Relaxed crystal structures

BiSbTe3 (P2/m), relaxed in rev-vdW-DF2:
{"group": "P2/m", "cell": {"a": 7.576, "b": 4.372, "c": 10.527, "beta": 103.73}, "sites": [["Bi", "2m", 0.3973, 0, 0.199], ["Sb", "2n", 0.1011, 0.5, 0.8049], ["Te", "1a", 0, 0, 0], ["Te", "1e", 0.5, 0.5, 0], ["Te", "2m", 0.2056, 0, 0.638], ["Te", "2n", 0.2791, 0.5, 0.3688]]}

DySbTe3 (R3m), relaxed in rev-vdW-DF2:
{"group": "R3m", "cell": {"a": 4.308, "c": 30.909}, "sites": [["Dy", "3a", 0, 0, 0], ["Sb", "3a", 0, 0, 0.2017], ["Te", "3a", 0, 0, 0.3874], ["Te", "3a", 0, 0, 0.6044], ["Te", "3a", 0, 0, 0.8147]]}

ScInTe3 (Cmc21), relaxed in rev-vdW-DF2:
{"group": "Cmc2_1", "cell": {"a": 4.278, "b": 21.696, "c": 7.066}, "sites": [["Sc", "4a", 0, 0.1671, 0], ["In", "4a", 0, 0.3804, 0.0838], ["Te", "4a", 0, 0.0562, 0.7602], ["Te", "4a", 0, 0.2663, 0.2881], ["Te", "4a", 0, 0.3981, 0.695]]}

ScInTe3 (R3m), relaxed in rev-vdW-DF2:
{"group": "R3m", "cell": {"a": 4.284, "c": 31.544}, "sites": [["Sc", "3a", 0, 0, 0.3798], ["In", "3a", 0, 0, 0.8535], ["Te", "3a", 0, 0, -0.0009], ["Te", "3a", 0, 0, 0.7658], ["Te", "3a", 0, 0, 0.231]]}

BiScTe3 (R3m), relaxed in rev-vdW-DF2:
{"group": "R3m", "cell": {"a": 4.248, "c": 30.749}, "sites": [["Bi", "3a", 0, 0, 0], ["Sc", "3a", 0, 0, 0.2024], ["Te", "3a", 0, 0, 0.3908], ["Te", "3a", 0, 0, 0.593], ["Te", "3a", 0, 0, 0.8197]]}

BiGeTe3 (P-31m), relaxed in rev-vdW-DF2:
{"group": "P-31m", "cell": {"a": 7.406, "c": 7.152}, "sites": [["Bi", "2c", "1/3", "2/3", 0], ["Ge", "2e", 0, 0, 0.1706], ["Te", "6k", 0.3374, 0, 0.2841]]}

BiScTe3 (P2/m), relaxed in rev-vdW-DF2:
{"group": "P2/m", "cell": {"a": 7.44, "b": 4.236, "c": 10.61, "beta": 104.13}, "sites": [["Bi", "2m", 0.4021, 0, 0.2086], ["Sc", "2n", 0.1117, 0.5, 0.8244], ["Te", "1a", 0, 0, 0], ["Te", "1e", 0.5, 0.5, 0], ["Te", "2m", 0.1923, 0, 0.6607], ["Te", "2n", 0.2541, 0.5, 0.3588]]}

DySbTe3 (P2/m), relaxed in rev-vdW-DF2:
{"group": "P2/m", "cell": {"a": 7.503, "b": 4.292, "c": 10.751, "beta": 103.65}, "sites": [["Sb", "2m", 0.4065, 0, 0.2059], ["Dy", "2n", 0.1125, 0.5, 0.8206], ["Te", "1a", 0, 0, 0], ["Te", "1e", 0.5, 0.5, 0], ["Te", "2m", 0.2108, 0, 0.6493], ["Te", "2n", 0.2777, 0.5, 0.3544]]}

BiGeTe3 (R-3), relaxed in rev-vdW-DF2:
{"group": "R-3", "cell": {"a": 7.411, "c": 21.232}, "sites": [["Bi", "6c", 0, 0, 0.1669], ["Ge", "6c", 0, 0, 0.4426], ["Te", "18f", 0.0009, 0.3377, 0.5957]]}
